Relaxed structures from a DFT study of interstitial H near the interface of amorphous HfO2 on amorphous InGaZn4O7

They can include metastable forms and reference structures, such as a clean host or a free molecule. Learned potentials proposed many of the starting structures, and made any amorphous part.

A periodic cell (Ga11HHf40In11O157Zn44, charge +1), relaxed in r2SCAN:
264
Lattice="11 0 0 0 11 0 0 0 26.5684" pbc="T T T"
O 4.363 8.597 0.161
O 10.91 7.123 0.593
O 2.911 6.486 0.682
In 1.539 2.511 0.817
O 6.752 8.971 0.944
O 9.706 9.516 0.898
Zn 0.168 10.791 1.062
Zn 7.328 7.114 1.154
O 6.167 5.548 1.325
Zn 5.905 1.786 1.436
O 1.325 4.457 1.474
Zn 2.838 8.366 1.496
O 1.833 9.954 1.59
In 7.978 10.514 1.61
O 5.168 10.973 1.559
O 10.899 1.589 1.999
Zn 4.421 6.028 1.972
Zn 3.325 0.043 2.183
Zn 10.168 7.962 2.215
O 7.824 1.448 2.319
O 2.664 1.864 2.456
O 5.45 3.23 2.603
Zn 5.537 9.142 2.568
O 8.938 4.133 2.659
Zn 6.963 4.371 2.688
Ga 9.335 2.366 2.751
O 8.43 7.261 2.802
O 4.24 7.795 2.891
Zn 1.493 5.161 3.223
O 3.474 5.405 3.608
O 7.069 9.955 3.601
Zn 1.014 1.837 3.697
In 3.768 3.212 3.735
O 0.144 6.499 3.657
O 10.283 9.166 3.928
O 4.029 10.568 4.025
In 9.084 5.709 4.121
Zn 5.822 0.258 4.382
O 1.752 3.51 4.439
O 9.995 1.876 4.493
Zn 8.234 8.696 4.486
O 7.139 4.879 4.615
Ga 3.634 7.025 4.621
O 2.216 8.348 4.581
Zn 10.178 10.943 4.715
Ga 0.434 7.946 4.774
O 5.056 2.058 5.035
O 1.308 0.299 5.087
Ga 2.766 10.023 5.172
Zn 6.407 3.355 5.446
O 8.322 7.193 5.685
O 5.085 7.37 5.705
Zn 1.088 4.676 5.91
O 10.094 4.956 5.866
Zn 9.603 3.061 6.084
Zn 6.577 6.144 6.082
O 8.936 10.389 6.103
O 2.426 6.088 6.228
O 6.05 10.841 6.384
Ga 1.224 1.343 6.641
O 0.138 7.929 6.585
O 7.813 2.414 6.715
Zn 5.419 8.979 6.715
Zn 4.714 1.294 6.767
Ga 7.731 0.499 6.937
O 0.492 2.983 6.921
O 5.42 4.505 6.856
O 3.326 9.481 6.887
In 9.524 6.56 7.335
O 2.894 1.127 7.408
Zn 3.773 5.295 7.413
Zn 10.232 9.559 7.365
Zn 2.039 7.67 7.528
O 0.16 0.278 7.714
O 7.703 5.506 7.97
O 6.416 8.331 8.315
In 6.665 3.637 8.381
O 5.295 2.021 8.485
Ga 2.704 10.447 8.468
O 7.765 0.272 8.75
Zn 0.677 3.879 8.705
O 2.651 4.132 8.819
O 10.753 5.58 8.76
O 3.552 6.895 8.776
O 9.453 8.384 8.758
O 1.522 9.064 8.866
Zn 3.36 2.347 9.182
Ga 0.286 0.913 9.448
Zn 4.694 8.351 9.383
Zn 5.796 0.551 9.614
In 6.803 6.452 9.586
O 4.254 10.239 9.583
O 2.086 0.75 9.839
O 10.739 2.591 9.82
In 7.765 9.35 9.792
O 5.399 4.898 9.999
In 3.325 5.5 10.343
In 10.991 8.921 10.31
O 7.446 3.11 10.386
O 10.166 10.867 10.411
Zn 8.332 1.336 10.458
Ga 10.339 5.91 10.498
O 6.113 8.014 10.812
O 8.48 6.117 10.888
O 4.125 2.072 10.996
O 0.589 7.11 11.122
O 6.944 10.98 11.086
Zn 5.636 3.316 11.271
O 8.984 8.871 11.511
In 3.387 10.964 11.503
Zn 8.456 4.265 11.647
Zn 10.831 2.626 11.772
O 10.469 4.548 11.754
O 2.365 4.549 12.009
O 3.761 6.916 12.003
O 1.653 9.79 11.994
O 9.168 1.577 12.323
Zn 2.083 7.937 12.263
Zn 9.516 10.601 12.29
Zn 2.814 2.659 12.413
Ga 5.235 7.962 12.49
Zn 8.342 7.387 12.553
O 4.764 9.738 12.631
Zn 6.486 10.737 12.939
O 1.087 1.874 12.999
O 5.177 3.922 13.076
Zn 0.647 5.395 13.106
Zn 3.675 5.257 13.286
O 3.712 0.978 13.397
O 6.548 7.017 13.393
O 8.198 4.095 13.566
O 6.667 1.559 13.784
Zn 1.166 10.749 13.752
Ga 8.38 2.269 13.899
O 9.573 6.691 13.892
O 1.472 7.036 13.864
O 10.271 9.949 13.947
Zn 6.462 5.023 14.005
O 7.279 9.575 14.279
Zn 10.83 8.081 14.386
Hf 4.891 2.183 14.566
Zn 4.105 10.215 14.632
O 2.97 3.161 14.709
O 10.976 4.278 14.658
O 4.583 8.248 14.855
Hf 1.028 2.559 15.004
O 2.276 9.582 14.976
O 3.543 5.741 15.081
O 9.527 1.667 15.235
Hf 9.295 5.256 15.314
Hf 8.834 10.308 15.442
Hf 6.566 7.872 15.472
O 1.076 0.703 15.572
O 7.263 5.915 15.572
Hf 2.675 7.544 15.568
O 5.304 3.714 15.885
O 4.791 0.709 15.962
O 8.527 8.37 16.146
O 8.19 3.808 16.25
O 0.68 7.967 16.211
O 7.606 0.568 16.482
Hf 3.364 4.359 16.545
O 10.284 10.013 16.771
O 1.691 3.213 16.86
Hf 1.373 10.184 16.922
O 5.479 6.702 17.038
O 6.048 9.281 16.99
O 9.769 6.029 17.089
Hf 8.735 2.151 17.264
Hf 6.551 4.788 17.339
O 2.444 6.109 17.251
O 3.003 8.752 17.313
Hf 10.12 7.996 17.516
Hf 5.903 0.275 17.639
H 1.585 6.199 17.699
O 1.885 0.668 18.149
O 10.195 3.532 18.137
Hf 4.75 8.224 18.107
O 7.158 2.908 18.304
O 4.612 4.336 18.252
O 10.12 1.053 18.357
Hf 0.85 2.294 18.586
O 7.645 5.825 18.74
O 0.482 9.192 18.712
O 7.487 0.374 18.992
O 8.785 8.673 18.978
O 4.828 10.085 18.957
O 5.078 1.619 19.208
Hf 9.504 5.125 19.203
O 0.229 6.524 19.193
O 2.105 3.86 19.397
Hf 9.302 10.647 19.618
O 5.587 7.497 19.844
Hf 4.097 3.365 19.998
Hf 7.126 2.058 20.314
Hf 7.625 7.731 20.343
O 8.559 3.632 20.401
Hf 1.561 5.524 20.426
Hf 1.141 8.868 20.515
Hf 4.335 0.103 20.572
O 0.47 2.027 20.586
O 2.637 7.43 20.65
O 2.397 10.4 20.667
O 8.876 1.127 20.913
O 10.747 4.677 20.937
O 8.882 6.414 20.997
O 3.259 1.798 21.085
O 5.817 3.509 21.071
O 10.81 10.363 21.077
O 3.451 4.929 21.334
O 8.263 9.545 21.312
O 6.101 0.596 21.473
Hf 9.858 2.754 21.668
Hf 4.611 7.379 21.687
O 4.683 9.469 21.832
Hf 1.533 0.861 21.881
O 10.952 7.879 22.039
O 6.647 7.991 22.201
O 1.306 5.796 22.496
Hf 10.031 5.938 22.625
O 7.785 2.562 22.703
O 5.67 5.899 22.654
Hf 6.536 10.048 22.711
O 1.578 3.053 22.899
Hf 9.872 9.861 22.893
Hf 6.441 4.077 22.983
O 1.468 9.643 22.994
O 10.787 1.094 23.057
O 10.182 3.931 23.337
Hf 2.818 4.472 23.258
O 3.533 7.39 23.4
O 8.159 5.469 23.496
Hf 1.492 7.637 23.514
O 4.568 3.421 23.641
O 8.241 10.858 23.599
O 2.534 0.842 23.703
O 8.863 8.172 23.75
Hf 7.031 7.096 24.126
O 5.683 0.592 24.263
O 6.042 8.919 24.527
Hf 0.371 2.481 24.565
O 10.907 6.705 24.563
Hf 7.683 1.483 24.684
O 10.706 9.696 24.799
Hf 4.052 1.809 24.88
O 2.41 5.684 24.875
O 7.097 3.555 25.01
Zn 9.022 4.133 25.027
Hf 1.803 10.413 24.958
O 9.449 2.072 25.226
O 5.541 6.104 25.268
O 2.081 8.418 25.317
O 2.326 2.948 25.442
Hf 3.861 7.158 25.496
Hf 9.805 8.107 25.697
O 3.606 0.005 25.842
O 10.896 4.117 25.826
O 8.129 7.034 25.93
O 0.828 0.893 26.031
Hf 5.519 10.162 26.124
Zn 5.844 4.387 26.309
O 7.227 0.399 26.355
O 5.006 2.605 26.433
Hf 1.046 5.654 26.446

A periodic cell (Ga11HHf40In11O157Zn44, charge +1), relaxed in r2SCAN:
264
Lattice="11 0 0 0 11 0 0 0 26.5684" pbc="T T T"
O 4.379 8.59 0.153
O 10.933 7.093 0.569
O 2.938 6.458 0.682
In 1.467 2.498 0.861
O 6.763 8.955 0.932
O 9.711 9.478 0.888
Zn 7.333 7.098 1.134
Zn 0.151 10.766 1.073
O 6.172 5.537 1.325
Zn 5.899 1.778 1.446
O 1.291 4.458 1.5
Zn 2.856 8.349 1.475
O 1.857 9.946 1.504
O 5.165 10.965 1.537
In 7.987 10.496 1.599
O 10.859 1.556 2.036
Zn 4.426 6.004 1.984
Zn 3.321 0.045 2.166
Zn 10.172 7.92 2.195
O 7.801 1.43 2.323
O 2.63 1.848 2.487
Zn 5.535 9.136 2.531
O 5.408 3.235 2.59
O 8.908 4.117 2.682
Zn 6.934 4.36 2.702
Ga 9.302 2.352 2.78
O 8.428 7.249 2.797
O 4.242 7.789 2.889
Zn 1.481 5.171 3.238
O 3.46 5.412 3.63
O 7.054 9.948 3.59
Zn 0.991 1.84 3.724
In 3.742 3.206 3.744
O 0.127 6.508 3.663
O 10.269 9.172 3.918
O 4.01 10.574 4.016
In 9.061 5.703 4.127
Zn 5.807 0.244 4.38
Zn 8.219 8.678 4.45
O 9.972 1.879 4.522
O 1.732 3.517 4.461
O 7.106 4.887 4.626
Ga 3.634 7.043 4.616
O 2.205 8.352 4.589
Zn 10.157 10.942 4.713
Ga 0.418 7.958 4.776
O 5.048 2.062 5.035
O 1.289 0.298 5.098
Ga 2.756 10.031 5.174
Zn 6.378 3.369 5.47
O 8.293 7.199 5.682
O 5.063 7.385 5.727
Zn 1.069 4.691 5.929
O 10.071 4.965 5.873
Zn 9.585 3.072 6.104
Zn 6.548 6.152 6.094
O 8.917 10.409 6.107
O 2.398 6.099 6.279
O 6.034 10.85 6.388
Ga 1.208 1.357 6.641
O 0.112 7.947 6.586
O 7.79 2.436 6.734
Zn 5.395 8.993 6.742
Zn 4.7 1.305 6.768
Ga 7.712 0.519 6.934
O 0.477 2.996 6.941
O 5.382 4.52 6.883
O 3.319 9.504 6.892
In 9.491 6.578 7.329
O 2.88 1.15 7.407
Zn 10.209 9.578 7.355
Zn 3.744 5.317 7.473
Zn 2.017 7.676 7.549
O 0.15 0.29 7.719
O 7.661 5.54 7.993
In 6.635 3.664 8.403
O 6.38 8.355 8.357
O 5.273 2.038 8.492
Ga 2.694 10.475 8.466
O 7.745 0.29 8.747
Zn 0.667 3.897 8.72
O 10.719 5.585 8.74
O 3.53 6.911 8.849
O 9.427 8.404 8.752
O 2.631 4.164 8.891
O 1.518 9.087 8.867
Zn 3.355 2.376 9.185
Ga 0.274 0.939 9.446
Zn 4.661 8.379 9.444
Zn 5.793 0.569 9.611
In 6.76 6.482 9.619
O 4.238 10.275 9.591
O 2.076 0.794 9.837
O 10.71 2.609 9.829
In 7.739 9.364 9.795
O 5.379 4.913 10.044
In 10.965 8.946 10.285
Zn 8.331 1.366 10.427
O 7.415 3.128 10.404
In 3.322 5.52 10.437
O 10.145 10.889 10.394
Ga 10.314 5.932 10.472
O 8.461 6.134 10.888
O 6.063 8.028 10.873
O 4.119 2.114 11.012
O 6.95 0.003 11.084
O 0.575 7.13 11.076
Zn 5.617 3.36 11.333
In 3.37 0.016 11.504
O 8.971 8.88 11.503
Zn 8.456 4.275 11.632
O 10.458 4.572 11.734
Zn 10.824 2.651 11.782
O 1.639 9.838 11.958
O 2.34 4.589 12.104
O 3.741 6.907 12.116
Zn 2.079 7.983 12.163
O 9.154 1.604 12.304
Zn 9.473 10.626 12.257
Zn 2.806 2.699 12.401
Zn 8.335 7.395 12.544
Ga 5.194 7.993 12.592
O 4.746 9.806 12.626
Zn 6.479 10.766 12.926
O 1.082 1.902 13.018
Zn 0.566 5.474 13.097
O 5.146 4.006 13.151
O 3.695 1.061 13.42
O 6.576 7.036 13.414
Zn 3.561 5.242 13.517
O 8.211 4.104 13.559
Zn 1.098 10.877 13.703
O 6.617 1.605 13.754
O 1.417 7.141 13.772
Ga 8.345 2.277 13.87
O 9.587 6.665 13.873
O 10.259 9.992 13.902
Zn 6.514 5.082 13.951
Zn 10.758 8.131 14.344
O 7.244 9.595 14.275
Hf 4.879 2.22 14.608
Zn 4.142 10.29 14.598
O 3.015 3.279 14.71
O 10.97 4.284 14.658
O 4.573 8.234 14.713
O 2.258 9.761 14.901
Hf 1.128 2.673 15.02
O 9.386 1.567 15.213
Hf 9.305 5.264 15.346
O 3.213 5.828 15.364
Hf 2.606 7.772 15.394
Hf 8.8 10.34 15.402
Hf 6.576 7.852 15.508
O 1.008 0.833 15.614
O 7.295 5.891 15.583
O 4.798 0.705 15.971
O 5.239 3.743 15.978
O 8.516 8.351 16.119
O 0.676 7.94 16.152
O 8.222 3.779 16.254
O 7.566 0.496 16.532
Hf 3.434 4.424 16.746
O 10.287 9.996 16.67
O 1.757 3.31 16.899
Hf 1.337 10.277 16.908
O 5.49 6.628 17.009
O 5.928 9.174 16.975
O 9.809 6.021 17.127
O 2.928 8.732 17.205
Hf 8.741 2.094 17.257
Hf 6.626 4.744 17.375
Hf 10.142 8.008 17.499
Hf 5.872 0.146 17.662
O 1.938 0.704 18.124
O 10.224 3.509 18.122
Hf 4.593 8.041 18.126
O 10.138 1.015 18.332
O 7.207 2.867 18.326
O 3.1 6.136 18.332
O 4.772 4.262 18.393
Hf 0.869 2.297 18.598
H 3.865 5.64 18.709
O 0.415 9.311 18.656
O 7.674 5.808 18.758
O 8.775 8.647 18.94
O 4.76 9.938 18.947
O 7.475 0.301 19.011
O 5.064 1.519 19.202
Hf 9.55 5.117 19.22
O 0.242 6.724 19.286
O 2.2 3.756 19.412
Hf 9.322 10.602 19.606
O 5.597 7.425 19.826
Hf 4.132 3.226 20.079
Hf 1.709 5.591 20.242
Hf 7.168 2 20.331
Hf 7.64 7.693 20.324
O 8.607 3.623 20.401
Hf 1.077 8.78 20.434
O 0.548 1.966 20.581
O 2.378 10.315 20.597
Hf 4.334 10.98 20.568
O 2.671 7.513 20.696
O 10.867 4.655 20.826
O 8.927 1.103 20.881
O 8.935 6.397 20.975
O 5.85 3.421 21.106
O 10.839 10.326 21.073
O 3.307 1.673 21.183
O 3.561 5.008 21.227
O 8.302 9.505 21.294
O 6.123 0.523 21.444
Hf 9.935 2.724 21.635
Hf 4.646 7.334 21.678
Hf 1.551 0.724 21.881
O 4.681 9.423 21.868
O 10.938 7.936 22.072
O 6.669 7.965 22.177
O 1.366 5.868 22.372
Hf 10.137 5.895 22.556
O 7.83 2.523 22.681
O 5.721 5.86 22.655
Hf 6.549 10.024 22.726
Hf 9.867 9.838 22.88
O 10.808 1.117 22.997
O 1.704 3.195 22.96
Hf 6.507 4.046 22.993
O 1.579 9.689 23.016
Hf 2.931 4.619 23.182
O 10.264 3.921 23.269
O 3.557 7.274 23.388
O 8.234 5.458 23.472
Hf 1.526 7.673 23.475
O 4.604 3.442 23.647
O 8.253 10.851 23.575
O 2.367 0.948 23.799
O 8.837 8.206 23.775
Hf 7.071 7.061 24.114
O 5.703 0.567 24.246
Hf 0.505 2.447 24.523
O 10.94 6.694 24.506
O 6.039 8.875 24.519
Hf 7.731 1.473 24.679
O 10.743 9.659 24.768
Hf 4.047 1.847 24.882
O 2.441 5.648 24.879
O 7.156 3.546 24.993
Zn 9.106 4.101 24.964
Hf 1.816 10.403 25.023
O 9.514 2.061 25.146
O 5.572 6.084 25.266
O 2.119 8.384 25.297
Hf 3.888 7.136 25.497
O 2.377 2.897 25.585
Hf 9.829 8.075 25.67
O 10.96 4.077 25.789
O 3.641 10.997 25.795
O 8.159 6.994 25.925
O 0.806 0.862 26.068
Hf 5.542 10.157 26.091
O 7.268 0.367 26.335
Zn 5.889 4.376 26.293
O 5.088 2.579 26.401
Hf 1.077 5.62 26.434

A periodic cell (Ga11HHf40In11O157Zn44, net moment 1 μB), relaxed in r2SCAN:
264
Lattice="11 0 0 0 11 0 0 0 26.5684" pbc="T T T"
O 4.383 8.593 0.107
O 10.915 7.097 0.54
O 2.934 6.45 0.667
In 1.449 2.506 0.857
O 6.753 8.96 0.914
O 9.698 9.48 0.864
Zn 7.325 7.103 1.118
Zn 0.113 10.786 1.07
O 6.162 5.543 1.3
O 1.883 9.976 1.278
Zn 5.878 1.787 1.44
O 1.25 4.466 1.483
Zn 2.868 8.36 1.452
O 5.161 10.97 1.497
In 7.973 10.499 1.591
O 10.834 1.561 2.025
Zn 4.419 5.995 1.982
Zn 3.31 0.053 2.115
Zn 10.146 7.912 2.18
O 7.777 1.442 2.288
O 2.607 1.841 2.473
O 5.359 3.257 2.546
Zn 5.524 9.138 2.526
O 8.879 4.125 2.662
Zn 6.903 4.358 2.695
Ga 9.274 2.36 2.776
O 8.402 7.255 2.777
O 4.219 7.794 2.857
Zn 1.452 5.178 3.226
O 3.435 5.413 3.605
O 0.098 6.523 3.629
O 7.034 9.96 3.575
Zn 0.964 1.844 3.72
In 3.719 3.208 3.744
O 10.255 9.186 3.885
O 3.98 10.572 3.968
In 9.029 5.71 4.115
Zn 5.776 0.251 4.372
O 1.7 3.527 4.432
O 9.941 1.884 4.51
O 2.181 8.365 4.535
Zn 8.203 8.707 4.468
O 7.073 4.887 4.609
Ga 3.596 7.034 4.612
Zn 10.138 10.946 4.714
Ga 0.395 7.968 4.752
O 5.028 2.067 5.02
O 1.266 0.3 5.079
Ga 2.739 10.035 5.153
Zn 6.369 3.369 5.485
O 8.273 7.202 5.663
O 5.054 7.393 5.677
Zn 1.05 4.699 5.912
O 10.053 4.971 5.851
Zn 9.565 3.078 6.106
Zn 6.523 6.151 6.089
O 8.888 10.379 6.088
O 2.396 6.11 6.236
O 6.005 10.855 6.369
Ga 1.188 1.361 6.629
O 0.102 7.95 6.562
O 7.771 2.424 6.726
Zn 5.374 8.989 6.713
Zn 4.682 1.322 6.767
Ga 7.692 0.506 6.917
O 0.465 3.007 6.922
O 5.359 4.516 6.884
O 3.295 9.491 6.867
In 9.475 6.582 7.315
O 2.857 1.134 7.386
Zn 10.206 9.577 7.354
Zn 3.709 5.303 7.469
Zn 1.999 7.683 7.533
O 0.102 0.313 7.698
O 7.652 5.525 7.965
O 6.362 8.347 8.318
In 6.609 3.65 8.411
O 5.231 2.03 8.51
Ga 2.681 10.475 8.453
O 7.711 0.28 8.736
Zn 0.653 3.9 8.709
O 10.719 5.599 8.724
O 9.421 8.404 8.745
O 3.496 6.909 8.829
O 1.481 9.104 8.841
O 2.616 4.161 8.884
Zn 3.332 2.376 9.21
Ga 0.254 0.948 9.429
Zn 4.644 8.374 9.394
Zn 5.773 0.543 9.599
In 6.743 6.464 9.585
O 4.212 10.267 9.587
O 2.059 0.801 9.827
O 10.678 2.616 9.81
In 7.719 9.353 9.774
O 5.356 4.91 10.071
In 10.956 8.958 10.293
Zn 8.293 1.369 10.409
O 7.376 3.125 10.421
In 3.301 5.528 10.438
O 10.126 10.905 10.388
Ga 10.3 5.939 10.453
O 6.056 8.023 10.825
O 8.445 6.14 10.874
O 6.925 0.006 11.094
O 4.076 2.126 11.066
O 0.548 7.133 11.096
Zn 5.583 3.371 11.382
In 3.35 0.014 11.516
O 8.951 8.892 11.489
Zn 8.445 4.274 11.604
O 10.437 4.571 11.713
Zn 10.782 2.64 11.762
O 1.615 9.827 11.947
O 2.3 4.623 12.093
O 3.727 6.895 12.128
Zn 2.085 7.98 12.163
Zn 9.414 10.648 12.232
O 9.097 1.62 12.303
Zn 2.748 2.702 12.4
Zn 8.326 7.404 12.514
Ga 5.186 7.979 12.51
O 4.716 9.761 12.603
Zn 6.387 10.817 12.933
O 1.033 1.848 12.98
Zn 0.601 5.473 13.03
O 5.161 4.029 13.236
O 6.558 7.08 13.398
O 3.74 0.969 13.491
O 8.218 4.133 13.55
Zn 3.5 5.168 13.612
Zn 1.059 10.882 13.677
O 6.548 1.645 13.812
O 1.402 7.147 13.78
Ga 8.281 2.298 13.86
Zn 6.539 5.149 13.878
O 9.554 6.698 13.874
O 10.214 10.002 13.874
Zn 10.753 8.154 14.306
O 7.149 9.622 14.289
O 2.965 3.241 14.423
O 10.96 4.3 14.618
Zn 4.09 10.274 14.601
Hf 4.801 2.25 14.695
O 4.507 8.225 14.766
O 2.189 9.76 14.906
Hf 1.139 2.71 14.976
O 9.314 1.552 15.194
Hf 9.313 5.277 15.302
Hf 2.571 7.745 15.416
Hf 8.741 10.362 15.353
O 3.09 5.771 15.474
Hf 6.512 7.873 15.498
O 0.97 0.883 15.618
O 7.277 5.907 15.568
O 4.761 0.705 16.038
O 8.462 8.368 16.096
O 5.049 3.721 16.242
O 8.22 3.778 16.219
O 0.633 7.987 16.155
O 7.527 0.484 16.539
O 10.223 10.029 16.625
O 1.809 3.345 16.817
Hf 1.286 10.286 16.861
O 5.421 6.58 17.009
O 5.88 9.132 16.993
Hf 3.361 4.641 17.113
O 9.818 6.04 17.102
Hf 8.728 2.075 17.238
O 2.885 8.766 17.217
Hf 6.675 4.749 17.3
Hf 10.062 8.054 17.443
Hf 5.85 0.093 17.66
O 1.949 0.687 18.088
O 10.251 3.519 18.063
Hf 4.494 7.957 18.154
O 10.154 1.037 18.304
O 7.227 2.891 18.321
O 3.015 6.21 18.36
Hf 0.907 2.287 18.513
O 0.285 9.39 18.65
O 4.984 4.486 18.691
O 7.692 5.818 18.729
O 8.707 8.661 18.903
O 7.494 0.337 19.001
O 4.788 9.86 18.99
O 5.003 1.52 19.192
O 2.38 3.758 19.207
Hf 9.589 5.114 19.178
H 5.016 5.313 19.206
O 0.29 6.823 19.323
Hf 9.347 10.596 19.576
O 5.58 7.311 19.821
Hf 1.839 5.649 20.112
Hf 4.12 3.112 20.21
Hf 7.221 2.012 20.337
Hf 7.641 7.658 20.287
O 8.661 3.641 20.379
Hf 1.042 8.741 20.367
O 0.671 1.967 20.517
O 2.38 10.284 20.564
Hf 4.337 10.922 20.57
O 10.972 4.638 20.705
O 2.714 7.542 20.669
O 8.993 1.126 20.845
O 8.981 6.399 20.93
O 5.87 3.401 21.119
O 10.87 10.325 21.061
O 3.553 4.957 21.214
O 3.346 1.612 21.301
O 8.341 9.506 21.27
O 6.15 0.499 21.396
Hf 10.051 2.737 21.551
Hf 4.666 7.364 21.69
Hf 1.556 0.654 21.894
O 4.682 9.427 21.904
O 6.686 7.983 22.132
O 10.947 7.974 22.055
O 1.379 5.908 22.325
Hf 10.191 5.894 22.5
O 7.809 2.519 22.647
O 5.743 5.874 22.621
Hf 6.589 10.037 22.71
O 10.811 1.141 22.934
Hf 9.871 9.845 22.855
O 1.708 3.219 22.951
Hf 6.526 4.058 22.993
O 1.631 9.713 23.041
O 10.28 3.936 23.183
Hf 2.914 4.652 23.172
O 8.259 5.475 23.444
O 3.553 7.244 23.378
Hf 1.528 7.697 23.46
O 8.272 10.877 23.544
O 4.6 3.469 23.627
O 2.297 0.97 23.84
O 8.824 8.244 23.76
Hf 7.087 7.07 24.094
O 5.719 0.579 24.204
Hf 0.526 2.43 24.5
O 10.927 6.71 24.458
O 6.065 8.884 24.484
Hf 7.733 1.49 24.653
O 10.753 9.666 24.745
Hf 4.045 1.866 24.854
Zn 9.132 4.119 24.899
O 2.423 5.646 24.873
O 7.174 3.564 24.973
O 9.527 2.079 25.088
Hf 1.829 10.397 25.095
O 5.578 6.083 25.231
O 2.112 8.36 25.293
Hf 3.884 7.117 25.491
O 2.391 2.901 25.594
Hf 9.825 8.089 25.647
O 10.972 4.089 25.727
O 3.674 0.011 25.753
O 8.154 7.005 25.902
O 0.781 0.884 26.063
Hf 5.561 10.16 26.062
O 7.294 0.353 26.294
Zn 5.901 4.381 26.279
O 5.115 2.573 26.357
Hf 1.066 5.626 26.423
